Relaxed structures from a DFT study of La on Hf's site in a stack of monoclinic HfO2(010) between Pt(111) electrodes

They can include metastable forms and reference structures, such as a clean host or a free molecule. Learned potentials proposed many of the starting structures, and made any amorphous part.

A periodic cell (Hf55LaO112Pt80), relaxed in r2SCAN:
248
Lattice="10.9768 0 0 3.1423 9.7328 0 -0.1696 0.1661 30.4492" pbc="T T T"
Pt 6.235 4.579 0.032
Pt 11.841 4.743 0.018
Pt 7.872 7.179 0
Pt 6.637 9.635 0.029
Pt 7.546 2.174 0.089
Pt 10.287 2.292 0.073
Pt 9.052 4.778 0.081
Pt 5.123 7.112 0.123
Pt 10.545 7.217 0.07
Pt 3.791 9.639 0.125
Pt 9.327 9.599 0.07
Pt 11.988 9.555 0.125
Pt 2.328 7.155 0.219
Pt 0.722 1.496 2.327
Pt 3.466 1.453 2.275
Pt 4.919 3.848 2.265
Pt 2.179 3.897 2.259
Pt 7.687 3.857 2.343
Pt 3.698 6.284 2.329
Pt 6.439 6.285 2.301
Pt 5.153 8.788 2.32
Pt 6.171 1.431 2.396
Pt 10.427 3.899 2.352
Pt 9.168 6.311 2.392
Pt 11.906 6.337 2.424
Pt 7.902 8.741 2.394
Pt 8.946 1.446 2.456
Pt 10.627 8.763 2.479
Pt 13.381 8.762 2.455
Pt 3.558 3.011 4.531
Pt 5.05 5.442 4.55
Pt 2.093 0.591 4.611
Pt 6.312 3 4.598
Pt 11.8 3.03 4.623
Pt 2.32 5.453 4.61
Pt 7.799 5.467 4.603
Pt 6.507 7.887 4.584
Pt 4.829 0.575 4.658
Pt 10.337 0.603 4.707
Pt 9.063 3.044 4.68
Pt 10.544 5.467 4.691
Pt 3.776 7.886 4.652
Pt 9.284 7.903 4.686
Pt 12.037 7.902 4.739
Pt 7.597 0.603 4.765
Pt 4.926 2.148 6.848
Pt 3.68 4.615 6.8
Pt 6.471 4.619 6.786
Pt 5.168 7.046 6.835
Pt 2.198 2.147 6.88
Pt 11.903 4.617 6.917
Pt 7.955 7.023 6.883
Pt 6.605 9.409 6.911
Pt 3.856 9.453 6.936
Pt 7.743 2.22 6.983
Pt 10.439 2.18 6.98
Pt 9.187 4.608 6.981
Pt 2.44 7.043 7.013
Pt 10.657 7.063 6.993
Pt 9.349 9.475 7.008
Pt 12.109 9.478 7.065
Pt 5.116 3.834 8.979
Pt 3.546 1.236 9.131
Pt 6.355 1.431 9.132
Pt 2.371 3.812 9.067
Pt 6.531 6.206 9.084
Pt 0.729 1.238 9.165
Pt 3.807 6.274 9.234
Pt 12.049 6.226 9.29
Pt 7.919 8.481 9.268
Pt 5.181 8.595 9.341
Pt 10.701 8.66 9.312
Pt 10.599 3.8 9.422
Pt 7.907 3.931 9.353
Pt 9.045 1.37 9.504
Pt 9.383 6.207 9.493
Pt 13.442 8.625 9.486
O 3.565 0.948 11.14
O 6.341 1.818 11.088
O 2.44 3.694 11.073
O 0.867 1.236 11.178
O 4.366 6.019 11.195
O 7.545 4.389 11.389
O 7.78 8.027 11.373
O 10.313 8.889 11.362
Hf 11.568 3.091 11.78
Hf 6.349 6.176 11.806
Hf 12.367 8.855 11.925
Hf 5.325 0.308 11.97
Hf 7.916 2.557 12.227
Hf 9.585 7.021 12.193
Hf 5.226 9.699 12.245
Hf 3.504 4.666 12.464
O 11.682 7.184 12.701
O 9.94 2.502 12.822
O 5.499 4.809 13.039
O 3.086 9.067 13.147
O 5.455 7.77 13.231
O 8.542 0.489 13.299
O 7.793 6.487 13.347
O 3.774 0.149 13.376
O 6.206 1.645 13.437
O 1.485 4.139 13.356
O 10.081 5.442 13.409
O 1.42 1.425 13.564
O 3.855 3.035 13.617
O 9.254 8.622 13.585
O 3.017 6.117 13.725
O 7.765 3.539 13.942
Hf 10.405 1.093 14.339
Hf 11.953 5.893 14.37
Hf 7.293 8.251 14.496
Hf 5.711 3.43 14.551
Hf 3.855 7.607 14.795
Hf 7.006 0.318 14.9
Hf 2.312 2.736 14.933
Hf 8.601 5.141 14.899
O 12.778 7.526 15.375
O 11.195 2.596 15.481
O 6.526 5.033 15.567
O 8.194 9.754 15.662
O 8.901 0.871 15.832
O 10.499 5.71 15.88
O 8.174 6.936 15.945
O 5.74 8.125 15.872
O 3.427 9.403 15.886
O 6.537 2.044 16.046
O 1.852 4.523 15.975
O 4.208 3.265 16.058
O 2.599 1.308 16.33
O 4.113 6.266 16.347
O 10.507 8.639 16.318
O 8.877 3.846 16.473
Hf 10.937 3.934 17.035
Hf 6.168 6.355 17.04
Hf 12.516 8.792 16.972
Hf 4.627 1.424 17.075
Hf 9.701 7.16 17.447
Hf 8.09 2.22 17.467
Hf 3.38 4.689 17.488
Hf 4.923 9.535 17.469
O 10.114 2.399 18.143
O 5.397 4.819 18.148
O 11.772 7.296 18.089
O 6.917 9.659 18.156
O 7.721 6.689 18.384
O 6.079 1.519 18.548
O 1.511 4.079 18.503
O 10.292 5.406 18.454
O 3.049 8.984 18.463
O 8.534 0.442 18.55
O 3.811 2.871 18.628
O 5.347 7.749 18.585
O 1.474 1.15 18.96
O 7.595 3.338 18.998
O 3.075 6.014 19.014
O 9.377 8.408 19.033
Hf 10.418 1.019 19.621
Hf 12.035 5.915 19.627
Hf 5.65 3.421 19.655
Hf 7.287 8.337 19.653
La 8.584 5.09 20.001
Hf 6.977 0.277 20.068
Hf 2.279 2.675 20.079
Hf 3.845 7.582 20.08
O 4.941 0.151 20.726
O 11.223 2.563 20.712
O 12.778 7.496 20.698
O 6.32 4.977 20.787
O 8.876 0.828 21.09
O 4.156 3.238 21.148
O 5.719 8.149 21.095
O 1.848 4.466 21.18
O 10.599 5.766 21.207
O 3.4 9.389 21.189
O 6.507 2.032 21.293
O 8.034 7.051 21.321
O 2.612 1.319 21.588
O 4.11 6.271 21.624
O 10.415 8.689 21.642
O 8.937 3.681 21.729
Hf 10.905 3.875 22.244
Hf 6.17 6.357 22.231
Hf 12.463 8.791 22.235
Hf 4.641 1.457 22.271
Hf 3.351 4.654 22.644
Hf 8.082 2.187 22.724
Hf 9.657 7.128 22.679
Hf 4.943 9.526 22.661
O 10.154 2.306 23.379
O 5.338 4.847 23.403
O 11.694 7.266 23.394
O 7.023 9.628 23.36
O 1.453 4.058 23.74
O 3.043 8.901 23.691
O 8.508 0.404 23.803
O 3.803 2.864 23.75
O 10.09 5.298 23.756
O 7.733 6.554 23.791
O 5.395 7.733 23.752
O 6.157 1.595 23.897
O 7.676 3.613 24.093
O 2.978 5.994 24.149
O 1.541 1.086 24.205
O 9.415 8.373 24.365
Hf 10.449 0.96 24.817
Hf 5.676 3.448 24.806
Hf 11.959 5.842 24.788
Hf 7.355 8.352 24.862
Hf 8.518 5.141 25.174
Hf 3.901 7.471 25.174
Hf 2.319 2.671 25.301
Hf 7.043 0.231 25.445
O 6.576 4.904 25.946
O 11.297 2.398 26.008
O 8.168 9.807 26.078
O 8.933 0.693 26.233
O 4.212 3.099 26.241
O 10.363 5.659 26.221
O 12.863 7.159 26.192
O 5.77 8.099 26.214
O 3.429 9.179 26.265
O 8.932 3.538 26.366
O 1.749 4.406 26.404
O 4.257 6.021 26.644
O 8.089 6.875 26.635
O 2.604 1.33 26.826
O 6.563 1.987 26.774
O 10.599 8.513 27.105
Hf 10.707 3.768 27.349
Hf 6.196 6.289 27.422
Hf 4.571 1.493 27.475
Hf 12.668 8.929 27.472
Hf 2.619 5.647 27.793
Hf 4.994 9.408 27.75
Hf 9.796 6.813 27.906
Hf 7.752 3.181 27.994
O 8.923 4.964 28.426
O 11.495 5.412 28.417
O 9.676 2.473 28.525
O 6.295 4.569 28.457
O 6.901 9.591 28.483
O 5.032 7.508 28.58
O 3.223 9.848 28.586
O 2.183 7.379 28.663
Pt 4.682 2.387 30.159
Pt 3.379 4.789 30.222
Pt 1.952 2.472 30.349

A periodic cell (Hf55LaO112Pt80), relaxed in HSE06:
248
Lattice="10.9768 0 0 3.1423 9.7328 0 -0.1696 0.1661 30.4492" pbc="T T T"
Pt 6.238 4.614 0.018
Pt 11.861 4.748 0.007
Pt 6.651 9.655 0.015
Pt 10.3 2.305 0.082
Pt 9.063 4.797 0.091
Pt 5.122 7.137 0.09
Pt 10.536 7.224 0.123
Pt 3.8 9.649 0.111
Pt 9.327 9.62 0.09
Pt 7.548 2.197 0.156
Pt 2.32 7.17 0.235
Pt 11.979 9.571 0.225
Pt 2.154 3.913 2.239
Pt 3.437 1.447 2.264
Pt 0.717 1.524 2.324
Pt 4.905 3.852 2.25
Pt 3.692 6.285 2.32
Pt 6.42 6.279 2.266
Pt 5.129 8.799 2.302
Pt 6.137 1.43 2.407
Pt 7.681 3.869 2.361
Pt 10.415 3.925 2.374
Pt 9.137 6.319 2.407
Pt 7.875 8.732 2.396
Pt 8.942 1.463 2.5
Pt 11.903 6.35 2.472
Pt 10.608 8.765 2.518
Pt 13.383 8.766 2.496
Pt 3.565 2.99 4.508
Pt 5.065 5.404 4.523
Pt 2.094 0.562 4.604
Pt 6.311 2.966 4.595
Pt 11.812 3.057 4.626
Pt 2.339 5.45 4.635
Pt 7.797 5.453 4.602
Pt 6.5 7.848 4.553
Pt 4.821 0.541 4.656
Pt 10.358 0.624 4.724
Pt 9.065 3.056 4.698
Pt 10.545 5.493 4.715
Pt 3.769 7.858 4.654
Pt 9.296 7.901 4.697
Pt 7.602 0.607 4.784
Pt 12.047 7.923 4.789
Pt 4.934 2.094 6.831
Pt 3.686 4.589 6.783
Pt 6.498 4.586 6.761
Pt 5.182 7.015 6.795
Pt 2.216 2.12 6.858
Pt 11.918 4.604 6.947
Pt 7.992 7.001 6.862
Pt 3.863 9.428 6.936
Pt 6.625 9.366 6.897
Pt 7.764 2.2 6.991
Pt 10.465 2.168 6.984
Pt 9.213 4.59 6.978
Pt 10.691 7.062 7.029
Pt 9.384 9.454 7.023
Pt 2.459 7.01 7.053
Pt 12.141 9.462 7.088
Pt 5.115 3.794 8.923
Pt 6.54 6.175 9.034
Pt 3.565 1.2 9.122
Pt 6.378 1.384 9.14
Pt 2.37 3.775 9.085
Pt 0.742 1.219 9.171
Pt 3.811 6.247 9.234
Pt 7.911 3.906 9.344
Pt 7.935 8.447 9.267
Pt 5.204 8.564 9.289
Pt 10.704 8.603 9.34
Pt 10.608 3.763 9.415
Pt 12.064 6.18 9.354
Pt 9.065 1.331 9.477
Pt 9.397 6.163 9.456
Pt 13.459 8.59 9.48
O 3.57 0.916 11.108
O 6.369 1.797 11.069
O 2.475 3.646 11.068
O 0.864 1.197 11.153
O 4.401 5.98 11.153
O 7.535 4.37 11.341
O 7.809 8.015 11.321
O 10.336 8.878 11.344
Hf 11.6 3.054 11.773
Hf 6.369 6.153 11.774
Hf 5.332 0.304 11.944
Hf 12.383 8.855 11.916
Hf 7.926 2.551 12.214
Hf 9.605 7.027 12.183
Hf 5.234 9.692 12.229
Hf 3.511 4.672 12.447
O 11.682 7.207 12.721
O 9.951 2.503 12.81
O 5.502 4.821 13.031
O 5.463 7.777 13.214
O 3.094 9.075 13.152
O 8.552 0.497 13.283
O 1.493 4.147 13.339
O 7.802 6.496 13.32
O 3.783 0.145 13.35
O 6.215 1.65 13.423
O 10.088 5.464 13.415
O 1.422 1.448 13.526
O 3.863 3.056 13.616
O 9.25 8.631 13.558
O 3.016 6.13 13.7
O 7.763 3.555 13.913
Hf 10.412 1.098 14.332
Hf 11.961 5.895 14.366
Hf 5.72 3.436 14.54
Hf 7.297 8.254 14.482
Hf 3.857 7.606 14.787
Hf 7.005 0.32 14.886
Hf 2.318 2.739 14.922
Hf 8.603 5.145 14.889
O 12.795 7.512 15.389
O 11.213 2.585 15.483
O 6.539 5.026 15.571
O 8.2 9.753 15.651
O 8.901 0.864 15.821
O 10.502 5.707 15.881
O 8.175 6.935 15.931
O 5.742 8.12 15.859
O 3.429 9.4 15.88
O 6.539 2.038 16.036
O 1.854 4.515 15.968
O 4.212 3.261 16.054
O 2.612 1.303 16.313
O 4.126 6.257 16.331
O 10.513 8.634 16.299
O 8.894 3.829 16.44
Hf 10.934 3.936 17.03
Hf 6.166 6.358 17.035
Hf 12.511 8.794 16.967
Hf 4.629 1.426 17.069
Hf 9.7 7.165 17.442
Hf 8.091 2.229 17.462
Hf 3.382 4.694 17.483
Hf 4.924 9.545 17.462
O 11.752 7.313 18.099
O 10.102 2.416 18.152
O 5.38 4.838 18.154
O 6.911 9.673 18.157
O 7.719 6.697 18.38
O 8.531 0.459 18.548
O 6.08 1.537 18.55
O 1.509 4.093 18.501
O 10.283 5.411 18.454
O 3.046 8.998 18.459
O 3.811 2.884 18.623
O 5.346 7.764 18.577
O 1.462 1.165 18.946
O 7.581 3.383 18.958
O 3.059 6.032 18.997
O 9.362 8.424 19.021
Hf 10.416 1.027 19.622
Hf 12.03 5.922 19.626
Hf 5.65 3.433 19.651
Hf 7.287 8.344 19.65
La 8.578 5.101 20.006
Hf 6.97 0.28 20.068
Hf 2.273 2.68 20.075
Hf 3.838 7.587 20.075
O 4.945 0.15 20.734
O 11.228 2.559 20.724
O 12.781 7.491 20.707
O 6.328 4.978 20.792
O 8.869 0.825 21.091
O 4.149 3.239 21.145
O 5.713 8.149 21.092
O 1.841 4.466 21.178
O 10.589 5.762 21.211
O 3.393 9.387 21.186
O 6.502 2.033 21.292
O 8.028 7.049 21.322
O 2.616 1.316 21.578
O 4.113 6.271 21.614
O 10.416 8.683 21.637
O 8.935 3.68 21.719
Hf 10.895 3.88 22.247
Hf 6.163 6.364 22.23
Hf 12.453 8.792 22.239
Hf 4.631 1.465 22.271
Hf 3.344 4.666 22.642
Hf 8.077 2.198 22.729
Hf 9.652 7.135 22.689
Hf 4.937 9.535 22.661
O 10.133 2.325 23.391
O 5.324 4.859 23.398
O 11.677 7.276 23.41
O 7.006 9.645 23.372
O 3.793 2.882 23.748
O 1.443 4.075 23.744
O 3.038 8.915 23.693
O 8.502 0.418 23.802
O 10.081 5.311 23.771
O 7.731 6.571 23.801
O 5.387 7.746 23.753
O 6.151 1.612 23.907
O 7.666 3.624 24.103
O 2.962 6.006 24.149
O 1.519 1.11 24.192
O 9.399 8.391 24.369
Hf 10.441 0.971 24.819
Hf 5.664 3.469 24.805
Hf 11.946 5.844 24.801
Hf 7.344 8.364 24.868
Hf 8.502 5.145 25.193
Hf 3.895 7.473 25.179
Hf 2.304 2.68 25.305
Hf 7.03 0.241 25.454
O 6.548 4.939 25.93
O 11.282 2.411 26.019
O 8.166 9.811 26.091
O 8.923 0.683 26.23
O 4.207 3.091 26.235
O 10.351 5.656 26.245
O 12.86 7.158 26.209
O 5.76 8.099 26.219
O 3.419 9.181 26.265
O 8.902 3.558 26.414
O 1.737 4.416 26.419
O 4.233 6.031 26.66
O 8.079 6.864 26.666
O 2.601 1.322 26.804
O 6.558 1.978 26.822
O 10.597 8.509 27.127
Hf 10.693 3.769 27.378
Hf 6.171 6.294 27.434
Hf 4.559 1.498 27.481
Hf 12.665 8.919 27.463
Hf 2.589 5.67 27.812
Hf 4.974 9.427 27.759
Hf 9.781 6.814 27.933
Hf 7.748 3.173 28.049
O 11.48 5.411 28.446
O 6.301 4.575 28.468
O 8.929 4.961 28.477
O 6.876 9.618 28.496
O 9.665 2.475 28.565
O 5.008 7.528 28.574
O 3.196 9.839 28.599
O 13.102 7.392 28.696
Pt 4.687 2.41 30.206
Pt 3.38 4.811 30.242
Pt 1.96 2.487 30.287
Pt 7.7 7.36 30.442
